Relaxed structures: Fm-3m HfN(100) on Pnnm CaBr2(100)

6 cells of HfN(100) on 2 of CaBr2(100), with [001] along [001]; the film is strained by +1.8% and −4.0% in the plane and +0.6% along its normal. The learned potential PET-MAD placed the film on the substrate, for up to three pairs of terminations. DFT then relaxed up to 6 Å on each side of the interface, with the rest of the substrate held and the rest of the film rigid, and the same atoms of each slab alone.

The interface (24 Br, 12 Ca, 36 Hf and 36 N atoms), relaxed in r2SCAN+rVV10:
108
Lattice="4.3331 0 0 0 13.7926 0 0 0 48" pbc="T T F"
Br 0 2.898 7.041
Br 0 9.795 7.041
Ca 2.167 3.378 8.755
Ca 2.167 10.275 8.755
Br 2.165 0.948 10.315
Br 2.165 7.845 10.315
Br 0 4.471 10.397
Br 0 11.367 10.397
Ca 4.332 6.867 11.987
Ca 4.332 13.764 11.987
Br 2.167 5.697 13.48
Br 2.167 12.593 13.48
Br 0 2.249 13.807
Br 0 9.145 13.807
Ca 2.167 3.448 15.292
Ca 2.167 10.344 15.292
Br 0 4.648 16.777
Br 0 11.544 16.777
Br 2.167 1.2 17.105
Br 2.167 8.096 17.105
Ca 0 0 18.59
Ca 0 6.896 18.59
Br 2.167 5.697 20.075
Br 2.167 12.593 20.075
Br 0 2.249 20.402
Br 0 9.145 20.402
Ca 2.164 10.393 21.892
Ca 2.165 3.372 21.983
Br 2.159 7.766 23.088
Br 4.33 4.527 23.62
Br 4.329 11.302 23.567
Br 2.155 1.113 23.868
Ca 4.324 7.165 24.8
Ca 4.32 0.036 25.597
Br 2.155 7.67 26.629
Br 2.151 12.085 26.581
Hf 4.31 0.895 29.325
N 2.143 0.87 29.43
Hf 2.143 3.158 29.417
N 4.309 3.184 29.428
N 2.143 5.459 29.401
N 4.31 7.764 29.424
N 2.143 10.062 29.427
Hf 2.143 12.376 29.396
N 4.31 12.353 29.42
Hf 4.309 5.46 29.501
Hf 2.143 7.76 29.477
Hf 4.31 10.066 29.517
N 4.309 0.877 31.493
N 2.143 3.166 31.548
N 4.309 5.453 31.586
N 2.143 7.768 31.617
N 4.309 10.085 31.602
N 2.143 12.368 31.572
Hf 2.143 0.873 31.729
Hf 4.309 3.123 31.738
Hf 2.143 5.445 31.748
Hf 2.143 10.085 31.741
Hf 4.31 12.426 31.724
Hf 4.309 7.765 31.752
Hf 4.309 0.882 33.914
Hf 2.143 3.162 33.891
Hf 4.309 5.468 33.899
Hf 2.143 7.763 33.896
Hf 4.309 10.06 33.9
Hf 2.143 12.39 33.89
N 2.143 0.876 34.049
N 4.309 3.186 34.047
N 2.143 5.473 34.042
N 4.309 7.764 34.041
N 2.143 10.077 34.033
N 4.309 12.356 34.031
Hf 2.143 0.876 36.231
N 4.31 0.876 36.231
N 2.143 3.174 36.231
Hf 4.31 3.174 36.231
Hf 2.143 5.473 36.231
N 4.31 5.473 36.231
N 2.143 7.772 36.231
Hf 4.31 7.772 36.231
Hf 2.143 10.071 36.231
N 4.31 10.071 36.231
N 2.143 12.369 36.231
Hf 4.31 12.369 36.231
N 2.144 0.875 38.506
Hf 4.309 0.875 38.491
Hf 2.143 3.174 38.491
N 4.31 3.174 38.506
N 2.144 5.472 38.506
Hf 4.309 5.473 38.491
Hf 2.143 7.771 38.491
N 4.31 7.771 38.506
N 2.144 10.07 38.506
Hf 4.309 10.07 38.491
Hf 2.143 12.369 38.491
N 4.31 12.369 38.506
Hf 2.146 0.875 40.657
Hf 4.312 3.174 40.657
Hf 2.146 5.473 40.657
Hf 4.312 7.771 40.657
Hf 2.146 10.07 40.657
Hf 4.312 12.369 40.657
N 4.312 0.875 40.878
N 2.146 3.174 40.878
N 4.312 5.473 40.878
N 2.146 7.772 40.878
N 4.312 10.07 40.878
N 2.146 12.369 40.878

The slab of Pnnm CaBr2(100) alone (24 Br and 12 Ca atoms), relaxed in r2SCAN+rVV10:
36
Lattice="4.3331 0 0 0 13.7926 0 0 0 33.6" pbc="T T F"
Br 0 2.898 6.899
Br 0 9.795 6.899
Ca 2.167 3.378 8.613
Ca 2.167 10.275 8.613
Br 2.165 0.948 10.173
Br 2.165 7.845 10.173
Br 0 4.471 10.255
Br 0 11.367 10.255
Ca 4.332 6.867 11.845
Ca 4.332 13.764 11.845
Br 2.167 5.697 13.338
Br 2.167 12.593 13.338
Br 0 2.249 13.665
Br 0 9.145 13.665
Ca 2.167 3.448 15.15
Ca 2.167 10.344 15.15
Br 0 4.648 16.635
Br 0 11.544 16.635
Br 2.167 1.2 16.963
Br 2.167 8.096 16.963
Ca 0 0 18.448
Ca 0 6.896 18.448
Br 2.167 5.697 19.933
Br 2.167 12.593 19.933
Br 0 2.249 20.26
Br 0 9.145 20.26
Ca 2.166 3.415 21.759
Ca 2.166 10.312 21.758
Br 2.173 0.993 23.312
Br 2.172 7.889 23.307
Br 4.331 4.372 23.446
Br 0 11.272 23.441
Ca 0.01 6.826 24.977
Ca 0.004 13.722 24.978
Br 2.177 6.378 26.701
Br 2.172 13.266 26.698

The strained slab of Fm-3m HfN(100) alone (36 Hf and 36 N atoms), relaxed in r2SCAN+rVV10:
72
Lattice="4.3331 0 0 0 13.7926 0 0 0 25.6" pbc="T T F"
N 2.135 0.908 7.059
N 4.301 3.207 7.059
N 2.135 5.505 7.059
N 4.301 7.804 7.059
N 2.135 10.103 7.059
N 4.301 12.402 7.059
Hf 4.301 0.908 7.222
Hf 2.135 3.207 7.222
Hf 4.301 5.506 7.222
Hf 2.135 7.804 7.222
Hf 4.301 10.103 7.222
Hf 2.135 12.402 7.222
Hf 2.135 0.909 9.429
N 4.301 0.908 9.359
N 2.135 3.208 9.359
Hf 4.301 3.207 9.429
Hf 2.135 5.507 9.429
N 4.301 5.505 9.359
N 2.135 7.806 9.359
Hf 4.301 7.805 9.429
Hf 2.135 10.104 9.429
N 4.301 10.104 9.359
N 2.135 12.403 9.359
Hf 4.301 12.403 9.429
Hf 4.301 0.909 11.627
Hf 2.135 3.208 11.627
Hf 4.301 5.507 11.627
Hf 2.135 7.805 11.627
Hf 4.302 10.105 11.627
Hf 2.135 12.403 11.627
N 2.135 0.909 11.709
N 4.302 3.208 11.709
N 2.135 5.506 11.709
N 4.302 7.806 11.709
N 2.135 10.104 11.709
N 4.301 12.403 11.709
Hf 2.135 0.909 13.928
N 4.302 0.909 13.928
N 2.135 3.208 13.928
Hf 4.302 3.208 13.928
Hf 2.135 5.507 13.928
N 4.302 5.507 13.928
N 2.135 7.806 13.928
Hf 4.302 7.806 13.928
Hf 2.135 10.104 13.928
N 4.302 10.104 13.928
N 2.135 12.403 13.928
Hf 4.302 12.403 13.928
N 2.136 0.909 16.203
Hf 4.301 0.909 16.189
Hf 2.135 3.208 16.189
N 4.302 3.207 16.203
N 2.136 5.506 16.203
Hf 4.301 5.506 16.189
Hf 2.135 7.805 16.189
N 4.302 7.805 16.203
N 2.136 10.104 16.203
Hf 4.301 10.104 16.189
Hf 2.135 12.403 16.189
N 4.302 12.402 16.203
Hf 2.138 0.909 18.354
Hf 4.304 3.208 18.354
Hf 2.138 5.506 18.354
Hf 4.304 7.805 18.354
Hf 2.138 10.104 18.354
Hf 4.304 12.403 18.354
N 4.304 0.909 18.575
N 2.138 3.208 18.575
N 4.304 5.507 18.575
N 2.138 7.805 18.575
N 4.304 10.104 18.575
N 2.138 12.403 18.575
